Relaxed structures: Pnnm NiSb2(010) on Fm-3m K2Te(111)

6 cells of NiSb2(010) on 4 of K2Te(111), with [100] along [1-21]; the film is strained by −0.4% and −3.7% in the plane and +1.8% along its normal. The learned potential PET-MAD placed the film on the substrate, for up to three pairs of terminations. DFT then relaxed up to 6 Å on each side of the interface, with the rest of the substrate held and the rest of the film rigid, and the same atoms of each slab alone.

The interface (32 K, 24 Ni, 48 Sb and 16 Te atoms), relaxed in r2SCAN+rVV10:
120
Lattice="0 9.9585 0 -11.4991 0 0 0 0 43.2" pbc="T T F"
K -5.751 3.322 6.691
K -0.001 3.322 6.691
K -8.625 8.302 6.691
K -2.876 8.302 6.691
Te -5.75 0.001 7.796
Te 0 0.001 7.796
Te -8.624 4.98 7.796
Te -2.875 4.98 7.796
K -8.616 1.669 9.01
K -2.867 1.669 9.01
K -11.491 6.648 9.01
K -5.741 6.648 9.01
K -5.75 0 11.344
K 0 0 11.344
K -8.624 4.979 11.344
K -2.875 4.979 11.344
Te -8.624 1.66 12.517
Te -2.875 1.66 12.517
Te -5.75 6.639 12.517
Te 0 6.639 12.517
K -5.75 3.32 13.691
K 0 3.32 13.691
K -8.624 8.299 13.691
K -2.875 8.299 13.691
K -8.624 1.66 16.038
K -2.875 1.66 16.038
K -5.75 6.639 16.038
K 0 6.639 16.038
Te -5.75 3.32 17.212
Te 0 3.32 17.212
Te -8.624 8.299 17.212
Te -2.875 8.299 17.212
K -5.75 0 18.385
K 0 0 18.385
K -8.624 4.979 18.385
K -2.875 4.979 18.385
K -8.646 8.33 20.743
K -11.427 3.351 20.777
K -5.824 3.354 20.823
K -2.841 8.337 20.85
Te -8.636 5.073 21.73
Te -11.454 0.057 21.801
Te -5.792 0.017 21.908
Te -2.859 4.963 21.951
K -2.875 1.628 22.865
K -5.715 6.617 22.918
K -0.04 6.627 22.995
K -8.609 1.659 23.054
Sb -6.498 3.995 24.9
Sb -10.287 4.064 24.946
Sb -2.648 8.918 24.867
Sb -2.666 4.161 25.044
Sb -10.362 9.103 24.989
Sb -6.438 9.134 25.02
Ni -0.755 2.918 26.032
Ni -8.392 7.907 26.011
Ni -8.407 2.935 26.101
Ni -4.54 2.912 26.051
Ni -4.593 7.896 26.07
Ni -0.716 7.907 26.088
Sb -2.646 1.337 26.634
Sb -10.334 1.475 26.701
Sb -6.472 1.505 26.715
Sb -10.297 6.405 26.677
Sb -6.498 6.351 26.651
Sb -2.654 6.496 26.72
Sb -4.553 4.067 28.212
Sb -0.74 4.072 28.195
Sb -4.587 9.045 28.231
Sb -0.719 9.05 28.247
Sb -8.4 9.056 28.178
Sb -8.407 4.072 28.258
Ni -10.312 0.482 29.137
Ni -6.489 0.481 29.137
Ni -2.654 0.46 29.123
Ni -6.478 5.447 29.127
Ni -10.323 5.458 29.133
Ni -2.65 5.461 29.137
Sb -4.562 1.877 30.039
Sb -0.742 1.883 30.028
Sb -8.398 6.869 30.016
Sb -4.572 6.852 30.049
Sb -8.401 1.87 30.061
Sb -0.733 6.851 30.056
Sb -10.317 4.365 31.406
Sb -6.484 4.365 31.406
Sb -2.651 4.365 31.406
Sb -10.317 9.344 31.406
Sb -6.484 9.344 31.406
Sb -2.651 9.344 31.406
Ni -8.402 2.971 32.319
Ni -4.569 2.971 32.319
Ni -0.736 2.971 32.319
Ni -8.402 7.95 32.319
Ni -4.569 7.95 32.319
Ni -0.736 7.95 32.319
Sb -10.318 1.583 33.197
Sb -6.485 1.583 33.197
Sb -2.652 1.583 33.197
Sb -10.318 6.562 33.197
Sb -6.485 6.562 33.197
Sb -2.652 6.562 33.197
Sb -8.401 3.911 34.786
Sb -4.568 3.911 34.786
Sb -0.735 3.911 34.786
Sb -8.401 8.89 34.786
Sb -4.568 8.89 34.786
Sb -0.735 8.89 34.786
Ni -10.319 0.459 35.357
Ni -6.486 0.459 35.357
Ni -2.653 0.459 35.357
Ni -10.319 5.438 35.357
Ni -6.486 5.438 35.357
Ni -2.653 5.438 35.357
Sb -8.402 1.601 36.522
Sb -4.569 1.601 36.522
Sb -0.736 1.601 36.522
Sb -8.402 6.58 36.522
Sb -4.569 6.58 36.522
Sb -0.736 6.58 36.522

The strained slab of Pnnm NiSb2(010) alone (24 Ni and 48 Sb atoms), relaxed in r2SCAN+rVV10:
72
Lattice="0 9.9585 0 -11.4991 0 0 0 0 25.6" pbc="T T F"
Sb -10.319 4.065 7.013
Sb -6.486 4.065 7.013
Sb -2.653 4.065 7.013
Sb -10.319 9.045 7.013
Sb -6.486 9.045 7.013
Sb -2.653 9.045 7.013
Ni -8.403 2.888 8.141
Ni -4.569 2.888 8.141
Ni -0.736 2.888 8.141
Ni -8.403 7.867 8.141
Ni -4.569 7.867 8.141
Ni -0.736 7.867 8.141
Sb -10.319 1.377 8.739
Sb -6.486 1.377 8.739
Sb -2.653 1.377 8.739
Sb -10.319 6.356 8.739
Sb -6.486 6.356 8.739
Sb -2.653 6.356 8.739
Sb -8.403 4.071 10.277
Sb -4.569 4.071 10.277
Sb -0.736 4.071 10.277
Sb -8.403 9.05 10.277
Sb -4.569 9.05 10.277
Sb -0.736 9.05 10.277
Ni -10.319 0.46 11.21
Ni -6.486 0.46 11.21
Ni -2.653 0.46 11.21
Ni -10.319 5.439 11.21
Ni -6.486 5.439 11.21
Ni -2.653 5.439 11.21
Sb -8.403 1.87 12.11
Sb -4.569 1.87 12.11
Sb -0.736 1.87 12.11
Sb -8.403 6.85 12.11
Sb -4.569 6.85 12.11
Sb -0.736 6.85 12.11
Sb -10.319 4.347 13.479
Sb -6.486 4.347 13.479
Sb -2.653 4.347 13.479
Sb -10.319 9.327 13.479
Sb -6.486 9.327 13.479
Sb -2.653 9.327 13.479
Ni -8.403 2.954 14.392
Ni -4.57 2.954 14.392
Ni -0.737 2.954 14.392
Ni -8.403 7.933 14.392
Ni -4.57 7.933 14.392
Ni -0.737 7.933 14.392
Sb -10.319 1.566 15.27
Sb -6.487 1.566 15.27
Sb -2.653 1.566 15.27
Sb -10.319 6.545 15.27
Sb -6.487 6.545 15.27
Sb -2.653 6.545 15.27
Sb -8.402 3.893 16.86
Sb -4.569 3.893 16.86
Sb -0.736 3.893 16.86
Sb -8.402 8.873 16.86
Sb -4.569 8.873 16.86
Sb -0.736 8.873 16.86
Ni -10.32 0.441 17.43
Ni -6.487 0.441 17.43
Ni -2.654 0.441 17.43
Ni -10.32 5.42 17.43
Ni -6.487 5.42 17.43
Ni -2.654 5.42 17.43
Sb -8.403 1.583 18.596
Sb -4.57 1.583 18.596
Sb -0.737 1.583 18.596
Sb -8.403 6.563 18.596
Sb -4.57 6.563 18.596
Sb -0.737 6.563 18.596
